Relaxed structures: P4/nmm PrSF(001) on Fd-3m Ge(100)

5 cells of PrSF(001) on 5 of Ge(100), with [1-20] along [01-3]; the film is strained by +0.7% and +0.7% in the plane and −0.7% along its normal. The learned potential PET-MAD placed the film on the substrate, for up to three pairs of terminations. DFT then relaxed up to 6 Å on each side of the interface, with the rest of the substrate held and the rest of the film rigid, and the same atoms of each slab alone.

The interface (30 F, 80 Ge, 10 H, 30 Pr and 30 S atoms), relaxed in r2SCAN+rVV10:
180
Lattice="4.0008 8.0016 0 -8.0016 4.0008 0 0 0 57.6" pbc="T T F"
H -2.807 2.016 7.198
H -1.188 2.007 7.203
H -6.807 6.016 7.198
H -5.189 6.008 7.203
H -2.807 6.016 7.198
H -1.188 6.008 7.203
H 1.194 6.016 7.198
H 2.812 6.008 7.203
H -2.807 10.017 7.198
H -1.188 10.009 7.203
Ge -3.996 2.009 8.143
Ge 0.005 2.009 8.143
Ge -3.996 6.01 8.143
Ge 0.005 6.01 8.143
Ge -3.996 10.011 8.143
Ge 0.003 0.008 9.52
Ge -3.997 4.009 9.52
Ge 0.003 4.009 9.52
Ge -3.997 8.01 9.52
Ge 0.003 8.01 9.52
Ge -5.998 4.005 10.929
Ge -1.997 4.005 10.929
Ge 2.004 4.005 10.929
Ge -1.997 8.006 10.929
Ge 2.004 8.006 10.929
Ge -1.999 2.005 12.35
Ge -6 6.005 12.35
Ge -1.999 6.005 12.35
Ge 2.001 6.005 12.35
Ge -2 10.006 12.35
Ge -4.001 2 13.767
Ge 0 2 13.767
Ge -4.001 6.001 13.767
Ge 0 6.001 13.767
Ge -4.001 10.002 13.767
Ge 0 0 15.181
Ge -4.001 4.001 15.181
Ge 0 4.001 15.181
Ge -4.001 8.002 15.181
Ge 0 8.002 15.181
Ge -6.001 4.001 16.596
Ge -2 4.001 16.596
Ge 2 4.001 16.596
Ge -2 8.002 16.596
Ge 2 8.002 16.596
Ge -2 2 18.01
Ge -6.001 6.001 18.01
Ge -2 6.001 18.01
Ge 2 6.001 18.01
Ge -2 10.002 18.01
Ge -4.001 2 19.425
Ge 0 2 19.425
Ge -4.001 6.001 19.425
Ge 0 6.001 19.425
Ge -4.001 10.002 19.425
Ge 0 0 20.839
Ge -4.001 4.001 20.839
Ge 0 4.001 20.839
Ge -4.001 8.002 20.839
Ge 0 8.002 20.839
Ge -6.001 4.001 22.254
Ge -2 4.001 22.254
Ge 2 4.001 22.254
Ge -2 8.002 22.254
Ge 2 8.002 22.254
Ge -2 2 23.668
Ge -6.001 6.001 23.668
Ge -2 6.001 23.668
Ge 2 6.001 23.668
Ge -2 10.002 23.668
Ge -0.007 2.026 25.087
Ge -4.007 5.886 25.065
Ge 0.011 6.102 25.07
Ge -4.006 9.976 25.085
Ge 0.003 9.995 25.121
Ge -0.009 4.111 26.418
Ge -3.985 7.887 26.39
Ge -0.007 0.004 26.496
Ge -4.056 3.941 26.606
Ge 0.004 8.039 26.612
Ge -5.989 7.914 27.772
Ge -1.97 4.083 27.923
Ge -2.083 7.967 27.912
Ge -6.097 3.942 28.037
Ge 2.046 8.028 28.091
Ge 2.833 5.873 29.015
Ge -0.966 2.14 29.068
Ge -6.447 6.061 29.302
Ge -2.657 9.859 29.348
Ge -1.612 6.038 29.388
S -3.374 6.16 31.229
S 2.158 5.494 31.302
S -1.14 2.916 31.387
S -0.161 8.671 31.486
S -6.669 3.869 31.756
Pr -0.655 5.879 32.287
Pr -6.234 6.603 32.303
Pr -2.972 9.069 32.295
Pr -3.86 3.407 32.387
Pr 2.539 8.222 32.427
F 0.564 4.245 33.808
F -4.623 7.82 33.812
F -2.626 1.855 33.949
F -2.224 4.609 33.856
F -4.944 5.08 33.908
F 0.983 6.995 33.914
F -1.847 7.401 33.881
F -4.303 10.576 33.935
F 0.103 1.504 33.958
F -1.404 10.207 33.963
Pr -6.646 3.836 35.438
Pr -1.039 3.05 35.497
Pr 2.165 5.405 35.479
Pr -3.427 6.243 35.477
Pr -0.234 8.619 35.485
S -3.837 3.43 36.309
S -0.636 5.83 36.309
S -6.237 6.63 36.309
S 2.565 8.231 36.309
S -3.036 9.031 36.309
S -1.035 3.029 38.382
S -6.636 3.829 38.382
S 2.165 5.43 38.382
S -3.436 6.23 38.382
S -0.235 8.63 38.382
Pr -3.838 3.429 39.215
Pr -0.637 5.829 39.215
Pr -6.238 6.63 39.215
Pr 2.564 8.23 39.215
Pr -3.037 9.03 39.215
F 0.164 1.428 40.785
F -2.637 1.829 40.787
F 0.564 4.23 40.787
F -2.237 4.629 40.785
F -5.038 5.03 40.787
F 0.964 7.029 40.785
F -1.837 7.431 40.787
F -4.638 7.83 40.785
F -1.437 10.23 40.785
F -4.237 10.631 40.787
Pr -1.036 3.03 42.356
Pr -6.637 3.83 42.356
Pr 2.164 5.431 42.356
Pr -3.437 6.231 42.356
Pr -0.236 8.631 42.356
S -3.837 3.43 43.189
S -0.636 5.83 43.189
S -6.237 6.63 43.189
S 2.565 8.231 43.189
S -3.036 9.031 43.189
S -1.035 3.029 45.262
S -6.636 3.829 45.262
S 2.165 5.43 45.262
S -3.436 6.23 45.262
S -0.235 8.63 45.262
Pr -3.839 3.427 46.114
Pr -0.638 5.827 46.114
Pr -6.239 6.627 46.114
Pr 2.562 8.228 46.114
Pr -3.039 9.028 46.114
F 0.167 1.425 47.73
F -2.633 1.826 47.731
F 0.568 4.226 47.731
F -2.233 4.625 47.73
F -5.033 5.026 47.731
F 0.967 7.026 47.73
F -1.832 7.427 47.731
F -4.634 7.826 47.73
F -1.433 10.226 47.73
F -4.233 10.627 47.731
Pr -1.035 3.023 49.363
Pr -6.636 3.824 49.363
Pr 2.166 5.424 49.363
Pr -3.435 6.224 49.363
Pr -0.235 8.625 49.363
S -3.833 3.429 50.277
S -0.633 5.829 50.277
S -6.234 6.629 50.277
S 2.568 8.23 50.277
S -3.033 9.03 50.277

The strained slab of P4/nmm PrSF(001) alone (30 F, 30 Pr and 30 S atoms), relaxed in r2SCAN+rVV10:
90
Lattice="4.0008 8.0016 0 -8.0016 4.0008 0 0 0 32" pbc="T T F"
S -1.057 3.021 6.626
S -6.658 3.821 6.626
S 2.143 5.421 6.626
S -3.458 6.221 6.625
S -0.257 8.622 6.626
Pr -3.858 3.421 7.543
Pr -0.657 5.822 7.543
Pr -6.258 6.622 7.543
Pr 2.543 8.222 7.543
Pr -3.058 9.022 7.543
F 0.142 1.421 9.12
F -2.657 1.821 9.12
F 0.543 4.221 9.12
F -2.258 4.622 9.12
F -5.058 5.021 9.12
F 0.942 7.022 9.12
F -1.857 7.422 9.12
F -4.659 7.823 9.12
F -1.458 10.223 9.12
F -4.258 10.622 9.12
Pr -1.058 3.022 10.686
Pr -6.659 3.822 10.686
Pr 2.143 5.422 10.686
Pr -3.458 6.222 10.686
Pr -0.258 8.623 10.686
S -3.859 3.422 11.523
S -0.658 5.823 11.523
S -6.259 6.623 11.523
S 2.543 8.223 11.523
S -3.059 9.023 11.523
S -1.057 3.022 13.596
S -6.659 3.822 13.596
S 2.143 5.422 13.596
S -3.458 6.222 13.596
S -0.257 8.623 13.596
Pr -3.86 3.421 14.429
Pr -0.659 5.822 14.429
Pr -6.26 6.622 14.429
Pr 2.542 8.222 14.429
Pr -3.059 9.022 14.429
F 0.141 1.421 15.999
F -2.659 1.822 16.001
F 0.541 4.222 16.001
F -2.259 4.621 15.999
F -5.06 5.022 16.001
F 0.942 7.022 15.999
F -1.859 7.423 16.001
F -4.66 7.822 15.999
F -1.459 10.222 15.999
F -4.26 10.624 16.001
Pr -1.058 3.022 17.57
Pr -6.66 3.823 17.57
Pr 2.142 5.423 17.57
Pr -3.459 6.223 17.57
Pr -0.258 8.624 17.57
S -3.859 3.422 18.403
S -0.658 5.823 18.403
S -6.259 6.623 18.403
S 2.543 8.223 18.403
S -3.059 9.023 18.403
S -1.057 3.022 20.476
S -6.659 3.822 20.476
S 2.143 5.422 20.476
S -3.458 6.222 20.476
S -0.257 8.623 20.476
Pr -3.861 3.419 21.328
Pr -0.66 5.82 21.328
Pr -6.261 6.62 21.328
Pr 2.54 8.22 21.328
Pr -3.061 9.02 21.328
F 0.145 1.417 22.944
F -2.655 1.818 22.945
F 0.546 4.218 22.945
F -2.255 4.617 22.944
F -5.055 5.019 22.945
F 0.945 7.018 22.944
F -1.854 7.419 22.945
F -4.656 7.818 22.944
F -1.455 10.219 22.944
F -4.255 10.62 22.945
Pr -1.057 3.016 24.577
Pr -6.658 3.816 24.577
Pr 2.144 5.416 24.577
Pr -3.457 6.216 24.577
Pr -0.257 8.617 24.577
S -3.855 3.421 25.491
S -0.655 5.821 25.491
S -6.256 6.622 25.491
S 2.546 8.222 25.491
S -3.055 9.022 25.491
